Relaxed structures: P4/nmm Bi2OS2(001) on Fm-3m CaTe(100)

5 cells of Bi2OS2(001) on 4 of CaTe(100), with [2-10] along [011]; the film is strained by +1.8% and +1.8% in the plane and −1.2% along its normal. The learned potential PET-MAD placed the film on the substrate, for up to three pairs of terminations. DFT then relaxed up to 6 Å on each side of the interface, with the rest of the substrate held and the rest of the film rigid, and the same atoms of each slab alone.

The interface (40 Bi, 24 Ca, 20 O, 40 S and 24 Te atoms), relaxed in r2SCAN+rVV10:
148
Lattice="8.994 0 0 0 8.994 0 0 0 57.6" pbc="T T F"
Te 0.003 -0.001 7.054
Te 4.5 -0.001 7.054
Te 0.003 4.496 7.054
Te 4.5 4.496 7.054
Ca 2.253 2.248 7.218
Ca 6.75 2.248 7.218
Ca 2.253 6.745 7.218
Ca 6.75 6.745 7.218
Ca 0.007 0.003 10.259
Ca 4.504 0.003 10.259
Te 2.251 2.25 10.311
Te 6.748 2.25 10.311
Ca 0.007 4.5 10.259
Ca 4.504 4.5 10.259
Te 2.251 6.747 10.311
Te 6.748 6.747 10.311
Te 0 0 13.464
Te 4.497 0 13.464
Ca 2.248 2.248 13.464
Ca 6.745 2.248 13.464
Te 0 4.497 13.464
Te 4.497 4.497 13.464
Ca 2.248 6.745 13.464
Ca 6.745 6.745 13.464
Ca 0 0 16.644
Ca 4.497 0 16.644
Te 2.248 2.248 16.644
Te 6.745 2.248 16.644
Ca 0 4.497 16.644
Ca 4.497 4.497 16.644
Te 2.248 6.745 16.644
Te 6.745 6.745 16.644
Ca 2.249 2.245 19.809
Ca 6.749 2.241 19.8
Te 0.005 4.497 19.815
Te 4.5 4.494 19.819
Ca 6.75 6.742 19.808
Te 0.007 8.985 19.813
Te 4.497 8.988 19.817
Ca 2.255 6.742 19.865
Te 2.236 2.242 22.949
Te 6.75 6.739 22.95
Ca 0.042 0.061 22.962
Te 6.751 2.221 22.965
Ca 4.475 4.391 22.966
Ca 8.909 4.522 22.962
Ca 4.574 8.952 22.966
Te 2.266 6.738 23.132
S 4.131 3.228 26.008
S 7.807 4.751 25.978
S 0.343 1.093 26.075
S 5.697 8.552 26.104
Bi 6.604 2.146 26.423
Bi 1.274 3.799 26.444
Bi 8.307 7.449 26.414
Bi 2.91 0.19 26.467
Bi 4.736 5.792 26.499
S 2.177 6.612 26.874
S 3.032 0.396 28.935
S 6.632 2.139 28.949
S 1.248 3.827 28.927
S 8.349 7.49 28.901
S 4.92 5.703 28.966
Bi 0.346 1.22 30.259
Bi 3.943 3.018 30.259
Bi 7.541 4.817 30.259
Bi 2.145 6.616 30.259
Bi 5.742 8.415 30.259
O 7.541 0.317 31.488
O 4.843 1.217 31.491
O 2.145 2.116 31.488
O 8.44 3.016 31.491
O 5.743 3.914 31.488
O 3.044 4.814 31.491
O 0.346 5.713 31.488
O 6.641 6.613 31.491
O 3.944 7.512 31.488
O 1.245 8.412 31.491
Bi 3.051 0.323 32.72
Bi 6.649 2.121 32.72
Bi 1.252 3.92 32.72
Bi 4.85 5.719 32.72
Bi 8.447 7.518 32.72
S 0.344 1.213 34.048
S 3.941 3.012 34.048
S 7.539 4.811 34.048
S 2.143 6.609 34.048
S 5.74 8.408 34.048
Bi 0.342 1.206 36.547
Bi 3.939 3.005 36.547
Bi 7.537 4.804 36.547
Bi 2.141 6.603 36.547
Bi 5.738 8.401 36.547
S 3.046 0.326 36.859
S 6.643 2.124 36.859
S 1.247 3.923 36.859
S 4.844 5.722 36.859
S 8.442 7.521 36.859
S 0.354 1.228 39.875
S 3.951 3.027 39.875
S 7.549 4.825 39.875
S 2.152 6.624 39.875
S 5.75 8.423 39.875
Bi 3.039 0.306 40.19
Bi 6.636 2.104 40.19
Bi 1.24 3.903 40.19
Bi 4.838 5.702 40.19
Bi 8.435 7.501 40.19
S 3.044 0.315 42.69
S 6.642 2.114 42.69
S 1.246 3.913 42.69
S 4.843 5.711 42.69
S 8.441 7.51 42.69
Bi 0.346 1.22 44.017
Bi 3.943 3.018 44.017
Bi 7.541 4.817 44.017
Bi 2.145 6.616 44.017
Bi 5.742 8.415 44.017
O 7.541 0.317 45.246
O 4.843 1.217 45.248
O 2.145 2.116 45.246
O 8.44 3.016 45.248
O 5.743 3.914 45.246
O 3.044 4.814 45.248
O 0.346 5.713 45.246
O 6.641 6.613 45.248
O 3.944 7.512 45.246
O 1.245 8.412 45.248
Bi 3.051 0.323 46.478
Bi 6.649 2.121 46.478
Bi 1.252 3.92 46.478
Bi 4.85 5.719 46.478
Bi 8.447 7.518 46.478
S 0.343 1.214 47.782
S 3.94 3.013 47.782
S 7.538 4.811 47.782
S 2.142 6.61 47.782
S 5.739 8.409 47.782
Bi 0.287 1.173 50.261
Bi 3.885 2.972 50.261
Bi 7.482 4.771 50.261
Bi 2.086 6.57 50.261
Bi 5.683 8.369 50.261
S 3.138 0.396 50.542
S 6.735 2.195 50.542
S 1.339 3.993 50.542
S 4.936 5.792 50.542
S 8.534 7.591 50.542

The strained slab of P4/nmm Bi2OS2(001) alone (40 Bi, 20 O and 40 S atoms), relaxed in r2SCAN+rVV10:
100
Lattice="8.994 0 0 0 8.994 0 0 0 38.4" pbc="T T F"
S 0.465 1.256 7.032
S 4.065 3.056 7.031
S 7.659 4.852 7.033
S 2.262 6.655 7.028
S 5.861 8.452 7.029
Bi 2.98 0.283 7.306
Bi 6.577 2.08 7.308
Bi 1.182 3.881 7.305
Bi 4.777 5.678 7.306
Bi 8.374 7.475 7.309
S 3.048 0.307 9.784
S 6.647 2.108 9.786
S 1.25 3.904 9.784
S 4.847 5.704 9.785
S 8.444 7.5 9.788
Bi 0.35 1.21 11.089
Bi 3.948 3.009 11.089
Bi 7.545 4.808 11.089
Bi 2.149 6.607 11.089
Bi 5.747 8.406 11.089
O 7.546 0.308 12.318
O 4.847 1.208 12.321
O 2.15 2.107 12.318
O 8.445 3.007 12.321
O 5.747 3.905 12.318
O 3.048 4.805 12.321
O 0.351 5.704 12.318
O 6.646 6.604 12.321
O 3.948 7.503 12.318
O 1.249 8.403 12.321
Bi 3.055 0.313 13.55
Bi 6.653 2.112 13.55
Bi 1.257 3.911 13.55
Bi 4.854 5.71 13.55
Bi 8.452 7.509 13.55
S 0.348 1.204 14.878
S 3.946 3.003 14.878
S 7.544 4.802 14.878
S 2.147 6.6 14.878
S 5.745 8.399 14.878
Bi 0.346 1.197 17.377
Bi 3.944 2.996 17.377
Bi 7.542 4.795 17.377
Bi 2.145 6.593 17.377
Bi 5.743 8.392 17.377
S 3.05 0.317 17.689
S 6.648 2.115 17.689
S 1.251 3.914 17.689
S 4.849 5.713 17.689
S 8.446 7.512 17.689
S 0.358 1.219 20.705
S 3.956 3.018 20.705
S 7.553 4.816 20.705
S 2.157 6.615 20.705
S 5.755 8.414 20.705
Bi 3.043 0.296 21.02
Bi 6.641 2.095 21.02
Bi 1.245 3.894 21.02
Bi 4.842 5.693 21.02
Bi 8.44 7.492 21.02
S 3.049 0.306 23.52
S 6.646 2.105 23.52
S 1.25 3.903 23.52
S 4.848 5.702 23.52
S 8.445 7.501 23.52
Bi 0.35 1.21 24.847
Bi 3.948 3.009 24.847
Bi 7.545 4.808 24.847
Bi 2.149 6.607 24.847
Bi 5.747 8.406 24.847
O 7.546 0.308 26.076
O 4.847 1.208 26.078
O 2.15 2.107 26.076
O 8.445 3.007 26.078
O 5.747 3.905 26.076
O 3.048 4.805 26.078
O 0.351 5.704 26.076
O 6.646 6.604 26.078
O 3.948 7.503 26.076
O 1.249 8.403 26.078
Bi 3.055 0.313 27.308
Bi 6.653 2.112 27.308
Bi 1.257 3.911 27.308
Bi 4.854 5.71 27.308
Bi 8.452 7.509 27.308
S 0.347 1.205 28.612
S 3.945 3.003 28.612
S 7.542 4.802 28.612
S 2.146 6.601 28.612
S 5.744 8.4 28.612
Bi 0.291 1.164 31.091
Bi 3.889 2.963 31.091
Bi 7.487 4.762 31.091
Bi 2.09 6.561 31.091
Bi 5.688 8.36 31.091
S 3.142 0.387 31.372
S 6.74 2.186 31.372
S 1.343 3.984 31.372
S 4.941 5.783 31.372
S 8.538 7.582 31.372
